Relaxed structures: Cmmm Nb5B6(010) on Cmcm NbB(010)

1 cell of Nb5B6(010) on 1 of NbB(010), with [001] along [001]; the film is strained by +4.5% and −4.1% in the plane and +0.2% along its normal. The learned potential PET-MAD placed the film on the substrate, for up to three pairs of terminations. DFT then relaxed up to 6 Å on each side of the interface, with the rest of the substrate held and the rest of the film rigid, and the same atoms of each slab alone.

The interface (18 B and 16 Nb atoms), relaxed in r2SCAN+rVV10:
34
Lattice="3.1642 0 0 0 3.2922 0 0 0 48" pbc="T T F"
Nb 0.788 3.291 7.061
B 2.37 1.641 7.797
B 0.789 1.645 8.782
Nb 2.374 3.29 9.542
Nb 0.791 1.647 11.358
B 2.373 0 12.113
B 0.791 0 13.139
Nb 2.374 1.646 13.89
Nb 0.793 0.001 15.712
B 2.375 1.647 16.466
B 0.794 1.647 17.492
Nb 2.376 0.001 18.256
Nb 0.795 1.648 20.071
B 2.377 0.002 20.816
B 2.377 1.648 21.872
Nb 0.795 0.002 22.619
Nb 2.378 1.648 24.441
B 0.795 0.002 25.188
B 0.797 1.649 26.161
Nb 2.379 0.004 27.057
B 0.797 1.649 27.955
B 0.795 0.003 28.928
Nb 2.377 1.65 29.67
Nb 0.794 0.003 31.492
B 2.377 1.648 32.23
B 2.377 0.003 33.294
Nb 0.795 1.649 34.03
Nb 2.377 0.003 35.853
B 0.795 1.648 36.592
B 0.795 0.003 37.556
Nb 2.377 1.648 38.45
B 0.795 0.003 39.339
B 0.794 1.643 40.317
Nb 2.377 0 40.999

The strained slab of Cmmm Nb5B6(010) alone (12 B and 10 Nb atoms), relaxed in r2SCAN+rVV10:
22
Lattice="3.1642 0 0 0 3.2922 0 0 0 34.56" pbc="T T F"
Nb 0.8 1.647 6.802
B 2.382 0.001 7.549
B 2.382 1.65 8.517
Nb 0.8 0.003 9.294
Nb 2.382 1.649 11.163
B 0.799 0.003 11.892
B 0.8 1.651 12.865
Nb 2.383 0.005 13.761
B 0.8 1.65 14.659
B 0.799 0.004 15.633
Nb 2.381 1.651 16.375
Nb 0.798 0.005 18.197
B 2.381 1.649 18.934
B 2.381 0.005 19.998
Nb 0.799 1.65 20.734
Nb 2.381 0.004 22.557
B 0.799 1.649 23.297
B 0.799 0.004 24.261
Nb 2.381 1.649 25.155
B 0.799 0.004 26.044
B 0.798 1.645 27.022
Nb 2.381 0.001 27.704

The interface (18 B and 16 Nb atoms), relaxed in r2SCAN+rVV10:
34
Lattice="3.1642 0 0 0 3.2922 0 0 0 48" pbc="T T F"
Nb 0.788 3.291 7.06
B 2.37 1.641 7.797
B 0.789 1.645 8.781
Nb 2.374 3.29 9.541
Nb 0.791 1.647 11.358
B 2.373 0 12.112
B 0.791 0 13.138
Nb 2.374 1.646 13.888
Nb 0.792 3.292 15.712
B 2.375 1.645 16.463
B 0.793 1.645 17.488
Nb 2.376 3.291 18.247
Nb 0.794 1.645 20.067
B 2.376 3.291 20.821
B 2.376 1.644 21.784
Nb 0.794 3.29 22.68
B 2.377 1.644 23.576
B 2.377 3.29 24.546
Nb 0.795 1.644 25.296
Nb 2.376 3.29 27.119
B 0.795 1.643 27.856
B 0.795 3.29 28.92
Nb 2.377 1.643 29.656
Nb 0.794 3.289 31.479
B 2.377 1.642 32.222
B 2.378 3.29 33.195
Nb 0.796 1.644 34.091
B 2.378 3.289 34.989
B 2.377 1.644 35.962
Nb 0.795 3.291 36.696
Nb 2.378 1.642 38.514
B 0.795 3.29 39.245
B 0.795 1.633 40.287
Nb 2.377 3.282 40.997

The strained slab of Cmmm Nb5B6(010) alone (12 B and 10 Nb atoms), relaxed in r2SCAN+rVV10:
22
Lattice="3.1642 0 0 0 3.2922 0 0 0 34.56" pbc="T T F"
Nb 0.797 1.642 6.825
B 2.379 3.288 7.534
B 2.379 1.642 8.453
Nb 0.797 3.288 9.386
B 2.379 1.642 10.281
B 2.379 3.288 11.252
Nb 0.797 1.642 12.002
Nb 2.378 3.288 13.825
B 0.797 1.64 14.562
B 0.797 3.288 15.626
Nb 2.379 1.641 16.362
Nb 0.797 3.287 18.185
B 2.379 1.64 18.927
B 2.381 3.288 19.901
Nb 0.799 1.642 20.797
B 2.381 3.287 21.695
B 2.379 1.641 22.668
Nb 0.798 3.289 23.402
Nb 2.381 1.64 25.22
B 0.797 3.288 25.951
B 0.797 1.631 26.993
Nb 2.38 3.28 27.703
